Relaxed surfaces of V3C2 (Cmcm)

Miller indices refer to the conventional cell with roughly a = 2.9 Å, b = 9.4 Å, c = 7.1 Å. A slab's termination, or an adsorbate's site, needn't be the most stable one. Unless it was free, the lattice is the bulk crystal's, which may come from another functional.

A (001) slab (16 C and 24 V atoms), relaxed in RPBE:
40
Lattice="2.9444 0 0 0 9.456 0 0 0 28.8838" pbc="T T F"
V 0 8.521 7.354
C 1.472 7.296 7.706
V 0 6.057 8.638
V 1.472 1.345 8.714
C 1.472 4.674 8.902
C 0 0.042 9.027
V 0 3.464 9.573
V 1.472 8.164 9.64
C 1.472 2.268 10.775
V 1.472 5.573 10.828
C 0 6.984 10.804
V 0 0.839 10.869
V 0 3.4 12.114
V 1.472 8.123 12.189
C 1.472 4.714 12.619
C 0 9.437 12.669
V 0 6.028 13.148
V 1.472 1.299 13.185
V 1.472 3.87 14.419
C 1.472 7.188 14.429
C 0 2.46 14.455
V 0 8.598 14.465
V 1.472 1.3 15.736
V 0 6.027 15.698
C 1.472 4.709 16.215
C 0 9.442 16.264
V 0 3.395 16.695
V 1.472 8.128 16.769
V 1.472 5.567 18.015
V 0 0.845 18.056
C 1.472 2.256 18.08
C 0 6.996 18.109
V 0 3.436 19.244
V 1.472 8.192 19.31
C 1.472 4.77 19.856
C 0 9.402 19.982
V 1.472 1.329 20.246
V 0 6.073 20.17
C 0 2.568 21.178
V 1.472 3.793 21.53

A (001) slab with H added as an adsorbate (32 C, 1 H and 48 V atoms), relaxed in RPBE with the first 64 atoms held:
81
Lattice="5.8888 0 0 0 9.456 0 0 0 28.8838" pbc="T T F"
V 0 8.521 6.104
V 2.944 8.521 6.104
C 1.472 7.296 6.456
C 4.417 7.296 6.456
V 0 6.057 7.388
V 2.944 6.057 7.388
V 1.472 1.345 7.464
V 4.417 1.345 7.464
C 1.472 4.674 7.652
C 4.417 4.674 7.652
C 0 0.042 7.777
C 2.944 0.042 7.777
V 0 3.464 8.323
V 2.944 3.464 8.323
V 1.472 8.164 8.39
V 4.417 8.164 8.39
C 1.472 2.268 9.525
C 4.417 2.268 9.525
V 0 0.839 9.619
V 2.944 0.839 9.619
V 1.472 5.573 9.578
V 4.417 5.573 9.578
C 0 6.984 9.554
C 2.944 6.984 9.554
V 0 3.4 10.864
V 2.944 3.4 10.864
V 1.472 8.123 10.939
V 4.417 8.123 10.939
C 1.472 4.714 11.369
C 4.417 4.714 11.369
C 0 9.437 11.419
C 2.944 9.437 11.419
V 1.472 1.299 11.935
V 4.417 1.299 11.935
V 0 6.028 11.898
V 2.944 6.028 11.898
C 0 2.46 13.205
C 2.944 2.46 13.205
V 1.472 3.87 13.169
V 4.417 3.87 13.169
C 1.472 7.188 13.179
C 4.417 7.188 13.179
V 0 8.598 13.215
V 2.944 8.598 13.215
V 0 6.027 14.448
V 2.944 6.027 14.448
V 1.472 1.3 14.486
V 4.417 1.3 14.486
C 1.472 4.709 14.965
C 4.417 4.709 14.965
C 0 9.442 15.014
C 2.944 9.442 15.014
V 0 3.395 15.445
V 2.944 3.395 15.445
V 1.472 8.128 15.519
V 4.417 8.128 15.519
V 0 0.845 16.806
V 2.944 0.845 16.806
C 1.472 2.256 16.83
C 4.417 2.256 16.83
V 1.472 5.567 16.765
V 4.417 5.567 16.765
C 0 6.996 16.859
C 2.944 6.996 16.859
V 0 3.427 18.003
V 2.944 3.424 17.978
V 1.475 8.189 18.069
V 4.414 8.189 18.069
C 1.467 4.761 18.582
C 4.422 4.761 18.582
C 0 9.394 18.734
C 2.944 9.405 18.732
V 0 6.073 18.911
V 1.463 1.336 19.004
V 4.426 1.336 19.004
V 2.944 6.031 18.971
C 0 2.574 19.933
C 2.944 2.564 19.916
V 1.492 3.816 20.268
V 4.396 3.816 20.268
H 2.944 5.121 20.715

A (001) slab with H added as an adsorbate (32 C, 1 H and 48 V atoms), relaxed in RPBE with the first 64 atoms held:
81
Lattice="5.8888 0 0 0 9.456 0 0 0 28.8838" pbc="T T F"
V 0 8.521 6.104
V 2.944 8.521 6.104
C 1.472 7.296 6.456
C 4.417 7.296 6.456
V 0 6.057 7.388
V 2.944 6.057 7.388
V 1.472 1.345 7.464
V 4.417 1.345 7.464
C 1.472 4.674 7.652
C 4.417 4.674 7.652
C 0 0.042 7.777
C 2.944 0.042 7.777
V 0 3.464 8.323
V 2.944 3.464 8.323
V 1.472 8.164 8.39
V 4.417 8.164 8.39
C 1.472 2.268 9.525
C 4.417 2.268 9.525
V 0 0.839 9.619
V 2.944 0.839 9.619
V 1.472 5.573 9.578
V 4.417 5.573 9.578
C 0 6.984 9.554
C 2.944 6.984 9.554
V 0 3.4 10.864
V 2.944 3.4 10.864
V 1.472 8.123 10.939
V 4.417 8.123 10.939
C 1.472 4.714 11.369
C 4.417 4.714 11.369
C 0 9.437 11.419
C 2.944 9.437 11.419
V 1.472 1.299 11.935
V 4.417 1.299 11.935
V 0 6.028 11.898
V 2.944 6.028 11.898
C 0 2.46 13.205
C 2.944 2.46 13.205
V 1.472 3.87 13.169
V 4.417 3.87 13.169
C 1.472 7.188 13.179
C 4.417 7.188 13.179
V 0 8.598 13.215
V 2.944 8.598 13.215
V 0 6.027 14.448
V 2.944 6.027 14.448
V 1.472 1.3 14.486
V 4.417 1.3 14.486
C 1.472 4.709 14.965
C 4.417 4.709 14.965
C 0 9.442 15.014
C 2.944 9.442 15.014
V 0 3.395 15.445
V 2.944 3.395 15.445
V 1.472 8.128 15.519
V 4.417 8.128 15.519
V 0 0.845 16.806
V 2.944 0.845 16.806
C 1.472 2.256 16.83
C 4.417 2.256 16.83
V 1.472 5.567 16.765
V 4.417 5.567 16.765
C 0 6.996 16.859
C 2.944 6.996 16.859
V 2.965 3.42 17.989
V 5.868 3.42 17.989
V 1.472 8.199 18.063
V 4.417 8.185 18.076
C 1.472 4.708 18.503
C 4.417 4.788 18.618
C 0 9.403 18.734
C 2.945 9.403 18.734
V 1.472 1.342 19.002
V 4.417 1.329 19.015
V 0.053 6.03 18.977
V 2.891 6.03 18.977
C 2.945 2.584 19.934
C 5.888 2.584 19.934
V 1.472 3.862 20.233
V 4.417 3.795 20.283
H 1.472 5.834 20.461

A (001) slab with OH added as an adsorbate (32 C, 1 H, 1 O and 48 V atoms), relaxed in RPBE with the first 64 atoms held:
82
Lattice="5.8888 0 0 0 9.456 0 0 0 28.8838" pbc="T T F"
V 0 8.521 6.104
V 2.944 8.521 6.104
C 1.472 7.296 6.456
C 4.417 7.296 6.456
V 0 6.057 7.388
V 2.944 6.057 7.388
V 1.472 1.345 7.464
V 4.417 1.345 7.464
C 1.472 4.674 7.652
C 4.417 4.674 7.652
C 0 0.042 7.777
C 2.944 0.042 7.777
V 0 3.464 8.323
V 2.944 3.464 8.323
V 1.472 8.164 8.39
V 4.417 8.164 8.39
C 1.472 2.268 9.525
C 4.417 2.268 9.525
V 0 0.839 9.619
V 2.944 0.839 9.619
V 1.472 5.573 9.578
V 4.417 5.573 9.578
C 0 6.984 9.554
C 2.944 6.984 9.554
V 0 3.4 10.864
V 2.944 3.4 10.864
V 1.472 8.123 10.939
V 4.417 8.123 10.939
C 1.472 4.714 11.369
C 4.417 4.714 11.369
C 0 9.437 11.419
C 2.944 9.437 11.419
V 1.472 1.299 11.935
V 4.417 1.299 11.935
V 0 6.028 11.898
V 2.944 6.028 11.898
C 0 2.46 13.205
C 2.944 2.46 13.205
V 1.472 3.87 13.169
V 4.417 3.87 13.169
C 1.472 7.188 13.179
C 4.417 7.188 13.179
V 0 8.598 13.215
V 2.944 8.598 13.215
V 0 6.027 14.448
V 2.944 6.027 14.448
V 1.472 1.3 14.486
V 4.417 1.3 14.486
C 1.472 4.709 14.965
C 4.417 4.709 14.965
C 0 9.442 15.014
C 2.944 9.442 15.014
V 0 3.395 15.445
V 2.944 3.395 15.445
V 1.472 8.128 15.519
V 4.417 8.128 15.519
V 0 0.845 16.806
V 2.944 0.845 16.806
C 1.472 2.256 16.83
C 4.417 2.256 16.83
V 1.472 5.567 16.765
V 4.417 5.567 16.765
C 0 6.996 16.859
C 2.944 6.996 16.859
V 0 3.426 17.976
V 2.945 3.423 18.001
V 1.466 8.186 18.071
V 4.423 8.186 18.071
C 1.479 4.756 18.58
C 4.41 4.756 18.58
C 0 9.41 18.727
C 2.944 9.39 18.741
V 2.945 6.077 18.887
V 1.482 1.336 19.001
V 4.406 1.336 19.001
V 0 6.033 18.989
C 0 2.551 19.894
C 2.944 2.593 19.953
V 1.433 3.814 20.267
V 4.456 3.814 20.267
O 0 5.229 21.045
H 0 5.875 21.765

A (001) slab with OH added as an adsorbate (32 C, 1 H, 1 O and 48 V atoms), relaxed in RPBE with the first 64 atoms held:
82
Lattice="5.8888 0 0 0 9.456 0 0 0 28.8838" pbc="T T F"
V 0 8.521 6.104
V 2.944 8.521 6.104
C 1.472 7.296 6.456
C 4.417 7.296 6.456
V 0 6.057 7.388
V 2.944 6.057 7.388
V 1.472 1.345 7.464
V 4.417 1.345 7.464
C 1.472 4.674 7.652
C 4.417 4.674 7.652
C 0 0.042 7.777
C 2.944 0.042 7.777
V 0 3.464 8.323
V 2.944 3.464 8.323
V 1.472 8.164 8.39
V 4.417 8.164 8.39
C 1.472 2.268 9.525
C 4.417 2.268 9.525
V 0 0.839 9.619
V 2.944 0.839 9.619
V 1.472 5.573 9.578
V 4.417 5.573 9.578
C 0 6.984 9.554
C 2.944 6.984 9.554
V 0 3.4 10.864
V 2.944 3.4 10.864
V 1.472 8.123 10.939
V 4.417 8.123 10.939
C 1.472 4.714 11.369
C 4.417 4.714 11.369
C 0 9.437 11.419
C 2.944 9.437 11.419
V 1.472 1.299 11.935
V 4.417 1.299 11.935
V 0 6.028 11.898
V 2.944 6.028 11.898
C 0 2.46 13.205
C 2.944 2.46 13.205
V 1.472 3.87 13.169
V 4.417 3.87 13.169
C 1.472 7.188 13.179
C 4.417 7.188 13.179
V 0 8.598 13.215
V 2.944 8.598 13.215
V 0 6.027 14.448
V 2.944 6.027 14.448
V 1.472 1.3 14.486
V 4.417 1.3 14.486
C 1.472 4.709 14.965
C 4.417 4.709 14.965
C 0 9.442 15.014
C 2.944 9.442 15.014
V 0 3.395 15.445
V 2.944 3.395 15.445
V 1.472 8.128 15.519
V 4.417 8.128 15.519
V 0 0.845 16.806
V 2.944 0.845 16.806
C 1.472 2.256 16.83
C 4.417 2.256 16.83
V 1.472 5.567 16.765
V 4.417 5.567 16.765
C 0 6.996 16.859
C 2.944 6.996 16.859
V 0.013 3.445 18.004
V 2.931 3.445 18.004
V 1.472 8.197 18.057
V 4.417 8.191 18.052
C 4.417 4.764 18.616
C 1.472 4.776 18.667
C 0.001 9.4 18.731
C 2.944 9.4 18.731
V 2.946 6.096 18.886
V 5.887 6.096 18.886
V 1.472 1.339 18.995
V 4.417 1.322 18.979
C 2.951 2.549 19.92
C 5.882 2.549 19.92
V 4.417 3.758 20.273
V 1.472 3.75 20.404
O 1.472 4.406 22.136
H 1.472 3.829 22.916

A (130) slab (16 C and 24 V atoms), relaxed in RPBE:
40
Lattice="6.4699 0 0 0 7.1619 0 0 0 22.1766" pbc="T T F"
C 4.267 5.371 7.478
V 6.293 5.371 7.502
C 0.434 0.053 7.709
C 0.434 3.528 7.709
V 2.415 4.092 7.847
V 2.415 6.651 7.847
V 4.92 0.457 8.119
C 3.127 1.79 8.139
V 4.92 3.124 8.119
V 1.039 1.79 8.408
V 4.304 5.371 9.513
C 2.219 5.371 9.55
V 0.409 4.076 9.853
V 0.409 6.667 9.853
C 4.899 0.012 10.04
C 4.899 3.568 10.04
V 2.909 0.494 10.172
V 2.909 3.087 10.172
C 1.101 1.79 10.465
V 5.532 1.79 10.588
V 2.259 5.371 11.589
C 0.22 5.371 11.712
V 4.881 4.075 12.005
V 4.881 6.668 12.005
C 2.892 3.593 12.137
C 2.892 7.149 12.137
V 0.911 0.495 12.324
V 0.911 3.086 12.324
C 5.572 1.79 12.626
V 3.487 1.79 12.663
V 0.282 5.371 13.769
C 4.663 5.371 14.038
V 2.871 4.038 14.057
V 2.871 6.705 14.057
V 5.376 0.511 14.329
V 5.376 3.07 14.329
C 0.887 3.634 14.467
C 0.887 7.109 14.467
V 1.497 1.79 14.675
C 3.524 1.79 14.698

A (130) slab with H added as an adsorbate (16 C, 1 H and 24 V atoms), relaxed in RPBE with the first 20 atoms held:
41
Lattice="6.4699 0 0 0 7.1619 0 0 0 22.1766" pbc="T T F"
C 4.267 5.371 6.228
V 6.293 5.371 6.252
C 0.434 0.053 6.459
C 0.434 3.528 6.459
V 2.415 4.092 6.597
V 2.415 6.651 6.597
V 4.92 0.457 6.869
C 3.127 1.79 6.889
V 4.92 3.124 6.869
V 1.039 1.79 7.158
C 2.219 5.371 8.3
V 4.304 5.371 8.263
V 0.409 4.076 8.603
V 0.409 6.667 8.603
C 4.899 0.012 8.79
C 4.899 3.568 8.79
V 2.909 0.494 8.922
V 2.909 3.087 8.922
C 1.101 1.79 9.215
V 5.532 1.79 9.338
V 2.265 5.371 10.338
C 0.22 5.376 10.455
V 4.882 4.074 10.748
V 4.882 6.671 10.749
C 2.892 3.588 10.886
C 2.892 7.154 10.886
V 0.907 0.495 11.077
V 0.907 3.084 11.077
V 3.493 1.79 11.419
C 5.569 1.786 11.393
V 0.269 5.371 12.501
V 2.873 4.028 12.804
C 4.654 5.371 12.792
V 2.873 6.714 12.804
V 5.376 0.476 13.118
V 5.375 3.102 13.117
C 0.9 3.659 13.197
C 0.901 7.083 13.197
V 1.435 1.79 13.444
C 3.454 1.794 13.43
H 6.078 1.789 14.181

A (130) slab with OH added as an adsorbate (16 C, 1 H, 1 O and 24 V atoms), relaxed in RPBE with the first 20 atoms held:
42
Lattice="6.4699 0 0 0 7.1619 0 0 0 22.1766" pbc="T T F"
C 4.267 5.371 6.228
V 6.293 5.371 6.252
C 0.434 0.053 6.459
C 0.434 3.528 6.459
V 2.415 4.092 6.597
V 2.415 6.651 6.597
V 4.92 0.457 6.869
C 3.127 1.79 6.889
V 4.92 3.124 6.869
V 1.039 1.79 7.158
C 2.219 5.371 8.3
V 4.304 5.371 8.263
V 0.409 4.076 8.603
V 0.409 6.667 8.603
C 4.899 0.012 8.79
C 4.899 3.568 8.79
V 2.909 0.494 8.922
V 2.909 3.087 8.922
C 1.101 1.79 9.215
V 5.532 1.79 9.338
V 2.27 5.371 10.332
C 0.222 5.372 10.455
V 4.882 4.083 10.736
V 4.882 6.659 10.736
C 2.893 3.586 10.887
C 2.894 7.157 10.888
V 0.904 0.498 11.085
V 0.904 3.083 11.086
V 3.505 1.791 11.423
C 5.569 1.791 11.416
V 0.271 5.372 12.498
V 2.901 4.02 12.805
C 4.672 5.372 12.814
V 2.901 6.723 12.806
V 5.377 0.476 13.152
V 5.375 3.104 13.154
C 0.933 3.668 13.164
C 0.933 7.075 13.164
C 3.41 1.794 13.438
V 1.429 1.791 13.509
O 6.062 1.79 14.634
H 5.6 1.787 15.485

A (130) slab with OH added as an adsorbate (16 C, 1 H, 1 O and 24 V atoms), relaxed in RPBE with the first 20 atoms held:
42
Lattice="6.4699 0 0 0 7.1619 0 0 0 22.1766" pbc="T T F"
C 4.267 5.371 6.228
V 6.293 5.371 6.252
C 0.434 0.053 6.459
C 0.434 3.528 6.459
V 2.415 4.092 6.597
V 2.415 6.651 6.597
V 4.92 0.457 6.869
C 3.127 1.79 6.889
V 4.92 3.124 6.869
V 1.039 1.79 7.158
C 2.219 5.371 8.3
V 4.304 5.371 8.263
V 0.409 4.076 8.603
V 0.409 6.667 8.603
C 4.899 0.012 8.79
C 4.899 3.568 8.79
V 2.909 0.494 8.922
V 2.909 3.087 8.922
C 1.101 1.79 9.215
V 5.532 1.79 9.338
V 2.262 5.386 10.331
C 0.225 5.394 10.441
V 4.887 4.065 10.732
V 4.859 6.677 10.786
C 2.89 3.591 10.865
C 2.888 7.158 10.928
V 0.92 0.502 11.088
V 0.912 3.095 11.057
C 5.562 1.823 11.382
V 3.488 1.8 11.465
V 0.262 5.408 12.48
C 4.711 5.159 12.624
V 2.876 4.127 12.752
V 2.855 6.68 12.9
V 5.38 3.111 13.062
C 0.894 0.008 13.217
V 5.404 0.6 13.223
C 0.892 3.692 13.178
V 1.523 1.892 13.416
C 3.501 2.272 13.472
O 4.103 6.994 14.512
H 3.753 0.609 14.991

A (130) slab with OH added as an adsorbate (16 C, 1 H, 1 O and 24 V atoms), relaxed in RPBE with the first 20 atoms held:
42
Lattice="6.4699 0 0 0 7.1619 0 0 0 22.1766" pbc="T T F"
C 4.267 5.371 6.228
V 6.293 5.371 6.252
C 0.434 0.053 6.459
C 0.434 3.528 6.459
V 2.415 4.092 6.597
V 2.415 6.651 6.597
V 4.92 0.457 6.869
C 3.127 1.79 6.889
V 4.92 3.124 6.869
V 1.039 1.79 7.158
C 2.219 5.371 8.3
V 4.304 5.371 8.263
V 0.409 4.076 8.603
V 0.409 6.667 8.603
C 4.899 0.012 8.79
C 4.899 3.568 8.79
V 2.909 0.494 8.922
V 2.909 3.087 8.922
C 1.101 1.79 9.215
V 5.532 1.79 9.338
V 2.254 5.371 10.348
C 0.22 5.374 10.473
V 4.88 4.08 10.759
V 4.879 6.664 10.759
C 2.891 3.592 10.895
C 2.891 7.151 10.895
V 0.917 0.519 11.076
V 0.917 3.056 11.083
V 3.481 1.79 11.414
C 5.569 1.789 11.359
V 0.315 5.373 12.528
V 2.886 4 12.821
C 4.661 5.369 12.785
V 2.887 6.742 12.821
V 5.408 0.523 13.065
V 5.402 3.065 13.062
C 0.915 3.591 13.2
C 0.918 7.158 13.191
C 3.549 1.791 13.419
V 1.498 1.796 13.864
O 1.308 1.812 15.657
H 1.228 2.608 16.204
